Relaxed surfaces of Pt4CdSi3Ga4 (R3m)

Miller indices refer to the conventional cell with roughly a = 4.2 Å, c = 41.8 Å. A slab's termination, or an adsorbate's site, needn't be the most stable one. Unless it was free, the lattice is the bulk crystal's, which may come from another functional.

A (0001) slab (1 Cd, 4 Ga, 4 Pt and 3 Si atoms), relaxed in r2SCAN with the first 6 atoms held:
12
Lattice="4.0815 0 0 -2.0408 3.5347 0 0 0 26.8922" pbc="T T F"
Si 0 0 6.012
Pt 0 2.356 6.615
Ga 2.041 1.178 7.645
Ga 0 2.356 9.211
Pt 2.041 1.178 10.242
Ga 0 0 11.222
Ga 2.041 1.178 12.82
Pt 0 0 13.907
Si 0 2.356 14.541
Si 0 0 16.339
Pt 0 2.356 16.945
Cd 2.041 1.178 18.417

A (0001) slab with H added as an adsorbate (3 Cd, 12 Ga, 1 H, 12 Pt and 9 Si atoms), relaxed in r2SCAN with the first 18 atoms held:
37
Lattice="0 7.0694 0 -6.1223 3.5347 0 0 0 26.8922" pbc="T T F"
Cd -2.041 1.178 5.994
Cd -4.082 4.713 5.994
Cd 0 4.713 5.994
Pt -4.082 2.356 7.461
Pt 0 2.356 7.461
Pt -2.041 5.891 7.461
Si 0 0 8.043
Si -2.041 3.535 8.043
Si -4.082 7.069 8.043
Si -4.082 2.356 9.881
Si 0 2.356 9.881
Si -2.041 5.891 9.881
Pt 0 0 10.463
Pt -2.041 3.535 10.463
Pt -4.082 7.069 10.463
Ga -2.041 1.178 11.591
Ga -4.082 4.713 11.591
Ga 0 4.713 11.591
Ga 0 0 13.14
Ga -2.041 3.535 13.176
Ga -4.082 7.069 13.176
Pt -2.026 1.17 14.157
Pt -4.096 4.705 14.157
Pt 0 4.73 14.157
Ga -4.073 2.352 15.125
Ga 0 2.366 15.125
Ga -2.049 5.887 15.125
Ga -2.033 1.174 16.745
Ga -4.089 4.708 16.745
Ga 0 4.722 16.745
Pt -4.08 2.356 17.736
Pt 0 2.358 17.736
Pt -2.042 5.89 17.736
Si -2.041 3.535 18.307
Si -4.082 7.069 18.307
Si 0 0 18.448
H 0 0 19.943

A (0001) slab with H added as an adsorbate (3 Cd, 12 Ga, 1 H, 12 Pt and 9 Si atoms), relaxed in r2SCAN with the first 18 atoms held:
37
Lattice="0 7.0694 0 -6.1223 3.5347 0 0 0 26.8922" pbc="T T F"
Cd -2.041 1.178 5.994
Cd -4.082 4.713 5.994
Cd 0 4.713 5.994
Pt -4.082 2.356 7.461
Pt 0 2.356 7.461
Pt -2.041 5.891 7.461
Si 0 0 8.043
Si -2.041 3.535 8.043
Si -4.082 7.069 8.043
Si -4.082 2.356 9.881
Si 0 2.356 9.881
Si -2.041 5.891 9.881
Pt 0 0 10.463
Pt -2.041 3.535 10.463
Pt -4.082 7.069 10.463
Ga -2.041 1.178 11.591
Ga -4.082 4.713 11.591
Ga 0 4.713 11.591
Ga -2.045 3.538 13.184
Ga -4.077 7.072 13.173
Ga -6.122 10.599 13.184
Pt -2.04 1.179 14.145
Pt -4.086 4.723 14.143
Pt -6.116 8.238 14.143
Ga -4.086 2.361 15.163
Ga -0.006 2.353 15.173
Ga -2.039 5.885 15.163
Ga -2.012 1.195 16.717
Ga -4.125 4.712 16.731
Ga -0.022 4.676 16.731
Pt -2.072 5.878 17.783
Pt -4.109 9.406 17.783
Pt -0.046 2.33 17.89
Si -2.117 3.544 18.345
Si -0.03 6.999 18.345
Si -4.025 7.102 18.396
H -5.261 6.388 19.312

A (0001) slab with CO added as an adsorbate (1 C, 3 Cd, 12 Ga, 1 O, 12 Pt and 9 Si atoms), relaxed in r2SCAN with the first 18 atoms held:
38
Lattice="0 7.0694 0 -6.1223 3.5347 0 0 0 26.8922" pbc="T T F"
Cd -2.041 1.178 5.994
Cd -4.082 4.713 5.994
Cd 0 4.713 5.994
Pt -4.082 2.356 7.461
Pt 0 2.356 7.461
Pt -2.041 5.891 7.461
Si 0 0 8.043
Si -2.041 3.535 8.043
Si -4.082 7.069 8.043
Si -4.082 2.356 9.881
Si 0 2.356 9.881
Si -2.041 5.891 9.881
Pt 0 0 10.463
Pt -2.041 3.535 10.463
Pt -4.082 7.069 10.463
Ga -2.041 1.178 11.591
Ga -4.082 4.713 11.591
Ga 0 4.713 11.591
Ga -6.121 3.535 13.146
Ga -2.04 3.535 13.193
Ga -4.081 7.07 13.193
Pt -2.022 1.169 14.15
Pt -4.098 4.704 14.15
Pt -6.122 8.268 14.15
Ga -4.074 2.353 15.144
Ga -6.121 5.899 15.145
Ga -2.046 5.888 15.145
Ga -2.062 1.192 16.731
Ga -4.057 4.727 16.731
Ga -6.121 8.223 16.732
Pt -4.09 2.363 17.772
Pt -6.12 5.881 17.774
Pt -2.029 5.898 17.773
Si -2.039 3.536 18.311
Si -4.08 7.071 18.311
Si -6.121 3.537 18.399
C -6.109 10.595 20.23
O -6.099 10.589 21.374
